Relaxed surfaces of LaTmO3 (Pnma)

Miller indices refer to the conventional cell with roughly a = 6.1 Å, b = 8.5 Å, c = 5.9 Å. A slab's termination, or an adsorbate's site, needn't be the most stable one. Unless it was free, the lattice is the bulk crystal's, which may come from another functional.

A (100) slab with H2O added as an adsorbate (2 H, 8 La, 25 O and 8 Tm atoms), relaxed in r2SCAN with the first 28 atoms held:
43
Lattice="5.8276 0 0 0 8.3936 0 0 0 27.0243" pbc="T T F"
O 2.062 4.339 6.948
O 2.062 8.252 6.948
O 5.156 6.295 7.414
La 2.782 2.098 7.602
Tm 0.106 4.306 7.832
Tm 0.106 8.285 7.832
La 2.91 6.295 7.897
O 0.497 2.098 7.96
O 4.113 0.565 8.963
O 4.113 3.632 8.963
O 1.032 4.72 9.649
O 1.032 7.87 9.649
La 5.637 2.098 10.429
O 3.598 6.295 10.407
Tm 2.888 4.226 10.725
Tm 2.888 8.364 10.725
O 2.185 2.098 10.927
La 0.036 6.295 11.147
O 4.618 0.539 11.971
O 4.618 3.658 11.971
O 1.704 4.736 12.554
O 1.704 7.855 12.554
La 2.95 2.098 13.378
O 5.099 6.295 13.597
Tm 5.802 0.029 13.8
Tm 5.802 4.168 13.8
O 0.684 2.098 14.118
La 2.724 6.295 14.096
O 3.975 0.557 14.9
O 3.993 3.634 14.983
O 1.159 4.768 15.554
O 1.182 7.886 15.576
O 3.494 6.315 16.435
La 5.776 2.017 16.512
Tm 3.013 0.098 16.703
Tm 2.832 4.169 16.821
La 5.759 6.363 16.938
O 2.165 2.079 17.053
O 4.963 0.169 17.596
O 4.804 3.953 17.826
O 1.521 5.154 18.425
H 5.365 4.038 18.603
H 1.835 5.26 19.325

A (100) slab with H2O added as an adsorbate (2 H, 8 La, 25 O and 8 Tm atoms), relaxed in r2SCAN with the first 28 atoms held:
43
Lattice="5.8276 0 0 0 8.3936 0 0 0 27.0243" pbc="T T F"
O 2.062 4.339 6.948
O 2.062 8.252 6.948
O 5.156 6.295 7.414
La 2.782 2.098 7.602
Tm 0.106 4.306 7.832
Tm 0.106 8.285 7.832
La 2.91 6.295 7.897
O 0.497 2.098 7.96
O 4.113 0.565 8.963
O 4.113 3.632 8.963
O 1.032 4.72 9.649
O 1.032 7.87 9.649
La 5.637 2.098 10.429
O 3.598 6.295 10.407
Tm 2.888 4.226 10.725
Tm 2.888 8.364 10.725
O 2.185 2.098 10.927
La 0.036 6.295 11.147
O 4.618 0.539 11.971
O 4.618 3.658 11.971
O 1.704 4.736 12.554
O 1.704 7.855 12.554
La 2.95 2.098 13.378
O 5.099 6.295 13.597
Tm 5.802 0.029 13.8
Tm 5.802 4.168 13.8
O 0.684 2.098 14.118
La 2.724 6.295 14.096
O 3.944 0.526 14.872
O 3.977 3.639 14.913
O 1.171 4.757 15.581
O 1.185 7.818 15.568
O 3.446 6.298 16.497
La 5.784 2.1 16.606
Tm 3.004 0.102 16.681
Tm 2.944 4.101 16.713
La 5.69 6.309 16.948
O 2.206 2.082 17.083
O 4.956 0.153 17.58
O 4.962 4.047 17.679
H 3.888 4.298 18.83
O 2.919 4.529 19.095
H 2.594 3.8 19.63

A (121) slab (12 La, 36 O and 12 Tm atoms), relaxed in r2SCAN:
60
Lattice="8.3764 0 0 -0.2676 11.8552 0 0 0 24.1177" pbc="T T F"
O 7.759 9.93 8.109
O 4.053 2.059 8.162
O 4.161 8.07 8.278
O 8.16 3.758 8.358
O 2.126 5.55 8.519
La 2.147 3.165 8.931
Tm 4.297 0.171 9.137
La 6.115 3.054 9.056
Tm -0.15 11.711 9.071
Tm 0.085 5.757 9.16
Tm 4.078 6.124 9.186
La 6.316 8.735 9.223
O 2.022 11.225 9.164
O 6.467 0.698 9.296
La 2.232 8.909 9.253
O 6.276 5.999 9.492
O 0.264 7.813 10.089
O 3.941 4.139 10.212
O 4.662 10.147 10.258
O 0.912 1.669 10.38
O 3.434 7.228 10.853
O 7.931 10.771 10.935
O 4.027 1.028 11.047
O 0.401 4.912 11.051
O 6.413 2.84 11.404
La 6.356 0.196 11.783
La 1.998 0.123 11.934
O 2.087 9.625 12.023
Tm 0.134 2.987 12.059
Tm 4.322 2.987 12.059
O 6.29 8.204 12.095
Tm 0 8.914 12.059
Tm 4.188 8.914 12.059
La 6.646 5.85 12.184
La 2.288 5.778 12.334
O 2.231 3.134 12.713
O 8.243 1.061 13.067
O 4.617 4.946 13.07
O 0.445 7.057 13.183
O 4.942 10.6 13.265
O 7.732 4.304 13.737
O 4.703 1.834 13.906
O 3.714 7.681 13.86
O 8.112 10.015 14.029
O 2.101 11.829 14.626
O 2.177 5.276 14.821
La 6.145 8.92 14.865
La 2.06 9.093 14.894
Tm 4.298 11.704 14.932
Tm 0.182 0.217 14.958
Tm 4.347 5.803 14.981
Tm 0.15 6.118 15.046
O 6.355 6.604 14.954
La 2.529 2.92 15.062
La 6.497 2.809 15.186
O 6.518 0.423 15.599
O 0.484 2.216 15.76
O 4.215 9.758 15.84
O 4.591 3.914 15.956
O 0.618 7.899 16.009

A (121) slab with H2O added as an adsorbate (2 H, 12 La, 37 O and 12 Tm atoms), relaxed in r2SCAN with the first 36 atoms held:
63
Lattice="8.3764 0 0 -0.2676 11.8552 0 0 0 24.1177" pbc="T T F"
O 4.053 2.059 6.912
O 7.759 9.93 6.859
O 4.161 8.07 7.028
O 8.16 3.758 7.108
O 2.126 5.55 7.269
La 2.147 3.165 7.681
La 6.115 3.054 7.806
Tm -0.15 11.711 7.821
Tm 4.297 0.171 7.887
Tm 0.085 5.757 7.91
Tm 4.078 6.124 7.936
O 2.022 11.225 7.914
O 6.467 0.698 8.046
La 6.316 8.735 7.973
La 2.232 8.909 8.003
O 6.276 5.999 8.242
O 0.264 7.813 8.839
O 3.941 4.139 8.962
O 4.662 10.147 9.008
O 0.912 1.669 9.13
O 3.434 7.228 9.603
O 7.931 10.771 9.685
O 4.027 1.028 9.797
O 0.401 4.912 9.801
O 6.413 2.84 10.154
La 6.356 0.196 10.533
La 1.998 0.123 10.684
Tm 0.134 2.987 10.809
Tm 4.322 2.987 10.809
O 6.29 8.204 10.845
Tm 0 8.914 10.809
Tm 4.188 8.914 10.809
O 2.087 9.625 10.773
La 6.646 5.85 10.934
La 2.288 5.778 11.084
O 2.231 3.134 11.463
O 4.622 4.915 11.847
O 8.266 1.089 11.872
O 0.442 7.043 11.913
O 4.952 10.616 12.006
O 7.747 4.237 12.484
O 3.703 7.674 12.595
O 4.613 1.868 12.701
O 8.096 10.024 12.774
O 2.087 11.779 13.354
O 2.192 5.274 13.547
O 6.336 6.597 13.593
La 6.164 8.876 13.604
La 2.021 9.039 13.637
Tm 0.162 0.137 13.698
Tm 4.334 5.842 13.719
Tm 4.29 11.683 13.69
La 2.629 2.959 13.767
Tm 0.106 6.009 13.906
La 6.459 2.899 13.967
O 6.514 0.483 14.33
O 4.221 9.732 14.574
O 4.531 3.932 14.706
O 0.521 7.907 14.739
O 0.667 1.976 14.849
H 0.373 2.695 15.435
O 7.913 4.42 15.422
H 7.659 4.708 16.302

A (121) slab with H2O added as an adsorbate (2 H, 12 La, 37 O and 12 Tm atoms), relaxed in r2SCAN with the first 36 atoms held:
63
Lattice="8.3764 0 0 -0.2676 11.8552 0 0 0 24.1177" pbc="T T F"
O 4.053 2.059 6.912
O 7.759 9.93 6.859
O 4.161 8.07 7.028
O 8.16 3.758 7.108
O 2.126 5.55 7.269
La 2.147 3.165 7.681
La 6.115 3.054 7.806
Tm -0.15 11.711 7.821
Tm 4.297 0.171 7.887
Tm 0.085 5.757 7.91
Tm 4.078 6.124 7.936
O 2.022 11.225 7.914
O 6.467 0.698 8.046
La 6.316 8.735 7.973
La 2.232 8.909 8.003
O 6.276 5.999 8.242
O 0.264 7.813 8.839
O 3.941 4.139 8.962
O 4.662 10.147 9.008
O 0.912 1.669 9.13
O 3.434 7.228 9.603
O 7.931 10.771 9.685
O 4.027 1.028 9.797
O 0.401 4.912 9.801
O 6.413 2.84 10.154
La 6.356 0.196 10.533
La 1.998 0.123 10.684
Tm 0.134 2.987 10.809
Tm 4.322 2.987 10.809
O 6.29 8.204 10.845
Tm 0 8.914 10.809
Tm 4.188 8.914 10.809
O 2.087 9.625 10.773
La 6.646 5.85 10.934
La 2.288 5.778 11.084
O 2.231 3.134 11.463
O 8.212 1.068 11.846
O 4.633 4.972 11.822
O 0.448 7.06 11.983
O 4.93 10.604 12.033
O 7.755 4.332 12.513
O 3.648 7.703 12.618
O 4.644 1.869 12.665
O 8.115 9.988 12.677
O 2.082 11.766 13.314
O 2.183 5.277 13.572
La 2.096 9.18 13.615
Tm 4.368 5.835 13.737
La 6.191 9.052 13.702
Tm 4.261 11.754 13.657
Tm 0.166 0.121 13.832
La 2.517 2.929 13.814
Tm 0.132 6.025 13.759
O 6.376 6.695 13.781
La 6.502 2.78 13.941
O 6.454 0.495 14.325
O 0.499 2.178 14.544
O 4.118 9.814 14.59
O 4.604 3.944 14.695
O 0.778 7.672 15.016
O 8.058 10.182 15.295
H 0.322 8.397 15.479
H 7.845 10.457 16.192

A (121) slab with H2O added as an adsorbate (2 H, 12 La, 37 O and 12 Tm atoms), relaxed in r2SCAN with the first 36 atoms held:
63
Lattice="8.3764 0 0 -0.2676 11.8552 0 0 0 24.1177" pbc="T T F"
O 4.053 2.059 6.912
O 7.759 9.93 6.859
O 4.161 8.07 7.028
O 8.16 3.758 7.108
O 2.126 5.55 7.269
La 2.147 3.165 7.681
La 6.115 3.054 7.806
Tm -0.15 11.711 7.821
Tm 4.297 0.171 7.887
Tm 0.085 5.757 7.91
Tm 4.078 6.124 7.936
O 2.022 11.225 7.914
O 6.467 0.698 8.046
La 6.316 8.735 7.973
La 2.232 8.909 8.003
O 6.276 5.999 8.242
O 0.264 7.813 8.839
O 3.941 4.139 8.962
O 4.662 10.147 9.008
O 0.912 1.669 9.13
O 3.434 7.228 9.603
O 7.931 10.771 9.685
O 4.027 1.028 9.797
O 0.401 4.912 9.801
O 6.413 2.84 10.154
La 6.356 0.196 10.533
La 1.998 0.123 10.684
Tm 0.134 2.987 10.809
Tm 4.322 2.987 10.809
O 6.29 8.204 10.845
Tm 0 8.914 10.809
Tm 4.188 8.914 10.809
O 2.087 9.625 10.773
La 6.646 5.85 10.934
La 2.288 5.778 11.084
O 2.231 3.134 11.463
O 8.223 1.066 11.821
O 4.583 4.951 11.796
O 0.531 7.113 11.967
O 4.951 10.576 12.063
O 7.81 4.283 12.505
O 3.615 7.738 12.618
O 4.673 1.83 12.682
O 8.127 10.024 12.749
O 6.411 6.535 13.346
O 2.082 11.738 13.314
O 2.181 5.324 13.638
La 1.908 9.065 13.559
Tm 0.186 0.247 13.71
La 6.348 8.77 13.715
Tm 4.293 11.72 13.656
La 2.553 2.994 13.811
Tm 4.351 5.922 13.823
Tm 0.133 6.065 13.755
La 6.486 2.823 13.924
O 6.511 0.432 14.356
O 0.523 2.215 14.513
O 4.641 3.959 14.703
O 0.166 7.998 14.65
O 3.978 9.922 14.817
H 4.141 9.109 15.342
O 4.695 7.476 15.415
H 4.932 7.201 16.303
